Relaxed structures from a DFT study of these cases:
- Ru in place of one Rh atom 0.5 Å below the Si-terminated MnP-type RhSi(011) surface; axes b < a < c
- Ru in place of one Rh atom 0.8 Å below the Si-terminated MnP-type RhSi(011) surface; axes b < a < c
- Ru in place of one Rh atom 3.3 Å below the Si-terminated MnP-type RhSi(011) surface; axes b < a < c

They can include metastable forms, forms that only their symmetry keeps from distorting, and reference structures, such as a clean host or a free molecule. Many lattices were held, and may come from another functional. Learned potentials proposed many of the starting structures, and made any amorphous part.

A slab (31 Rh, 1 Ru and 32 Si atoms), relaxed in rev-vdW-DF2 with the first 20 atoms held:
64
Lattice="9.0261 0 0 -2.1576 8.7645 0 0 0 23.6" pbc="T T F"
Si 0.008 1.305 5.5
Si 6.682 4.062 5.5
Si 3.442 5.688 5.5
Si 1.09 8.444 5.5
Rh -0.078 3.615 6.226
Rh 4.418 3.594 6.226
Rh -1.174 7.976 6.226
Rh 3.356 7.998 6.226
Rh 2.271 1.739 6.491
Rh 6.801 1.761 6.491
Rh 1.209 6.143 6.491
Rh 5.705 6.121 6.491
Si 4.537 1.292 7.217
Si 2.185 4.05 7.217
Si -1.054 5.675 7.217
Si 5.619 8.432 7.217
Si 1.077 0.468 8.293
Si 7.751 3.225 8.293
Si 4.511 4.85 8.293
Si 2.159 7.607 8.293
Rh 5.501 2.73 9.054
Rh 1.016 2.772 9.052
Rh -0.09 7.111 9.054
Rh 4.45 7.152 9.057
Rh 3.342 0.877 9.273
Rh 7.896 0.923 9.272
Rh 2.308 5.303 9.288
Rh 6.778 5.258 9.276
Si 5.628 0.449 9.998
Si 3.27 3.187 10.002
Si 0.037 4.83 9.997
Si 6.7 7.57 9.992
Si -0.213 2.386 11.099
Si 5.582 4.015 11.102
Si 3.221 6.767 11.107
Si -0.012 8.4 11.098
Rh 6.55 1.915 11.809
Rh 2.058 1.951 11.803
Rh 0.953 6.303 11.818
Rh 5.491 6.334 11.813
Rh 4.396 0.067 12.015
Rh 8.94 0.093 12.004
Rh 7.836 4.444 12.018
Rh 3.359 4.472 12.027
Si 4.324 2.373 12.818
Si 1.086 4 12.772
Si -1.276 6.761 12.782
Si 4.513 8.385 12.778
Si 0.929 1.432 13.951
Si 6.749 3.142 13.963
Si 4.355 5.818 13.966
Si 1.187 7.526 13.96
Rh 7.689 0.953 14.523
Rh 2.078 5.35 14.534
Rh 3.252 1.052 14.565
Rh 6.701 5.466 14.552
Rh -0.032 3.528 14.789
Ru 4.508 3.568 14.826
Rh -1.08 7.948 14.809
Rh 3.408 7.921 14.81
Si 5.488 1.485 15.35
Si 2.249 3.088 15.322
Si -0.103 5.846 15.333
Si 5.678 7.473 15.336

A slab (31 Rh, 1 Ru and 32 Si atoms), relaxed in rev-vdW-DF2 with the first 20 atoms held:
64
Lattice="9.0261 0 0 -2.1576 8.7645 0 0 0 23.6" pbc="T T F"
Si 0.008 1.305 5.5
Si 6.682 4.062 5.5
Si 3.442 5.688 5.5
Si 1.09 8.444 5.5
Rh -0.078 3.615 6.226
Rh 4.418 3.594 6.226
Rh -1.174 7.976 6.226
Rh 3.356 7.998 6.226
Rh 2.271 1.739 6.491
Rh 6.801 1.761 6.491
Rh 1.209 6.143 6.491
Rh 5.705 6.121 6.491
Si 4.537 1.292 7.217
Si 2.185 4.05 7.217
Si -1.054 5.675 7.217
Si 5.619 8.432 7.217
Si 1.077 0.468 8.293
Si 7.751 3.225 8.293
Si 4.511 4.85 8.293
Si 2.159 7.607 8.293
Rh 5.501 2.73 9.05
Rh 1.016 2.77 9.056
Rh -0.086 7.112 9.067
Rh 4.451 7.154 9.053
Rh 3.343 0.876 9.274
Rh 7.894 0.925 9.277
Rh 2.305 5.307 9.277
Rh 6.778 5.26 9.274
Si 5.628 0.449 9.997
Si 3.265 3.184 9.991
Si 0.039 4.83 10
Si 6.701 7.573 9.995
Si -0.217 2.389 11.103
Si 5.573 4.02 11.097
Si 3.218 6.774 11.101
Si -0.013 8.4 11.109
Rh 6.54 1.922 11.811
Rh 2.049 1.951 11.814
Rh 0.954 6.302 11.829
Rh 5.49 6.335 11.81
Rh 4.398 0.067 12.017
Rh 8.936 0.096 12.012
Rh 7.829 4.446 12.01
Rh 3.346 4.478 11.995
Si 4.312 2.383 12.785
Si 1.078 3.999 12.789
Si -1.282 6.758 12.786
Si 4.515 8.388 12.777
Si 4.35 5.799 13.946
Si 0.916 1.434 13.967
Si 6.769 3.138 13.958
Si 1.171 7.527 13.975
Rh 3.255 1.08 14.547
Ru 2.075 5.333 14.503
Rh 6.694 5.455 14.548
Rh 7.674 0.946 14.553
Rh -0.047 3.511 14.811
Rh 4.518 3.555 14.826
Rh 3.403 7.907 14.794
Rh -1.092 7.952 14.811
Si 5.484 1.454 15.335
Si 2.238 3.1 15.342
Si -0.092 5.844 15.319
Si 5.668 7.454 15.328

A slab (31 Rh, 1 Ru and 32 Si atoms), relaxed in rev-vdW-DF2 with the first 20 atoms held:
64
Lattice="9.0261 0 0 -2.1576 8.7645 0 0 0 23.6" pbc="T T F"
Si 0.008 1.305 5.5
Si 6.682 4.062 5.5
Si 3.442 5.688 5.5
Si 1.09 8.444 5.5
Rh -0.078 3.615 6.226
Rh 4.418 3.594 6.226
Rh -1.174 7.976 6.226
Rh 3.356 7.998 6.226
Rh 2.271 1.739 6.491
Rh 6.801 1.761 6.491
Rh 1.209 6.143 6.491
Rh 5.705 6.121 6.491
Si 4.537 1.292 7.217
Si 2.185 4.05 7.217
Si -1.054 5.675 7.217
Si 5.619 8.432 7.217
Si 1.077 0.468 8.293
Si 7.751 3.225 8.293
Si 4.511 4.85 8.293
Si 2.159 7.607 8.293
Rh 4.455 7.151 9.049
Rh 5.499 2.731 9.052
Rh 1.018 2.773 9.051
Rh -0.095 7.117 9.052
Rh 3.354 0.868 9.304
Rh 7.895 0.929 9.272
Rh 2.302 5.312 9.271
Rh 6.777 5.26 9.269
Si 5.639 0.444 10.017
Si 3.262 3.192 9.995
Si 0.037 4.832 9.99
Si 6.7 7.574 9.989
Si -0.216 2.396 11.097
Si 5.568 4.027 11.092
Si 3.198 6.798 11.101
Si -0.013 8.411 11.108
Rh 6.546 1.943 11.809
Rh 2.041 1.964 11.826
Rh 0.929 6.29 11.8
Rh 5.486 6.336 11.794
Ru 4.377 0.07 12.026
Rh 8.933 0.102 12.005
Rh 3.335 4.487 12.006
Rh 7.821 4.454 12.003
Si 4.51 8.399 12.731
Si 4.311 2.383 12.764
Si 1.064 4.012 12.773
Si -1.293 6.76 12.764
Si 6.762 3.164 13.943
Si 4.336 5.826 13.933
Si 1.153 7.548 13.915
Si 0.9 1.454 13.956
Rh 7.664 0.97 14.53
Rh 3.235 1.101 14.548
Rh 2.07 5.353 14.537
Rh 6.678 5.475 14.539
Rh 3.367 7.942 14.735
Rh -0.049 3.551 14.807
Rh 4.494 3.581 14.791
Rh -1.101 7.962 14.791
Si 5.474 1.485 15.312
Si 2.224 3.105 15.333
Si -0.118 5.873 15.322
Si 5.646 7.483 15.297
